Relaxed surfaces of Bi2S6O21 (P-1)

Miller indices refer to the conventional cell with roughly a = 6.6 Å, b = 10.2 Å, c = 11.5 Å, alpha = 91.0°, beta = 96.8°, gamma = 94.7°. A slab's termination, or an adsorbate's site, needn't be the most stable one. Unless it was free, the lattice is the bulk crystal's, which may come from another functional.

A (001) slab (4 Bi, 42 O and 12 S atoms), relaxed in r2SCAN:
58
Lattice="6.6232 0 0 -0.7971 10.2082 0 0 0 27.2707" pbc="T T F"
O 3.57 8.362 7.293
O 3.631 2.853 7.384
S 3.441 8.253 8.691
S 3.663 3.07 8.776
O 5.065 4.005 8.974
O 2.022 9.07 9.004
O 3.223 6.895 9.206
O 2.609 3.932 9.318
O 4.441 8.974 9.494
O 3.895 1.897 9.625
O 0.067 5.216 10.234
O 0.288 10.054 10.291
S 5.658 4.212 10.435
S 1.434 9.207 10.495
O 6.191 2.932 10.865
Bi 5.39 0.565 11.026
Bi 2.343 5.61 10.997
O 1.13 7.866 10.952
O 4.562 4.683 11.278
O 2.48 9.848 11.305
O 2.062 3.446 12.142
O 3.761 7.305 12.056
O 0.991 1.359 12.806
O 4.398 1.721 12.844
O 5.054 9.219 12.762
O 5.916 6.932 12.94
S 4.631 7.852 13.064
S 1.409 2.676 13.184
O 1.448 5.988 13.292
O 0.467 3.437 13.979
S 0.506 6.749 14.087
S 3.908 1.573 14.206
O 2.623 2.493 14.33
O 4.141 7.704 14.426
O 3.485 0.207 14.509
O 0.924 8.066 14.465
O -0.147 5.979 15.129
O 4.778 2.12 15.215
O 3.976 4.742 15.993
O 5.262 9.785 15.966
Bi 3.149 8.86 16.245
O 0.786 1.559 16.319
Bi 6.196 3.815 16.274
O 2.348 6.493 16.406
S 0.481 0.218 16.776
S 2.881 5.213 16.836
O 1.849 4.209 17.037
O 0.831 9.579 16.98
O 4.644 7.528 17.646
O 4.098 0.451 17.777
O 5.93 5.493 17.953
O 5.316 2.53 18.065
O 6.517 0.355 18.267
O 3.474 5.42 18.297
S 4.876 6.355 18.495
S 5.098 1.172 18.58
O 4.907 6.572 19.887
O 4.968 1.063 19.978
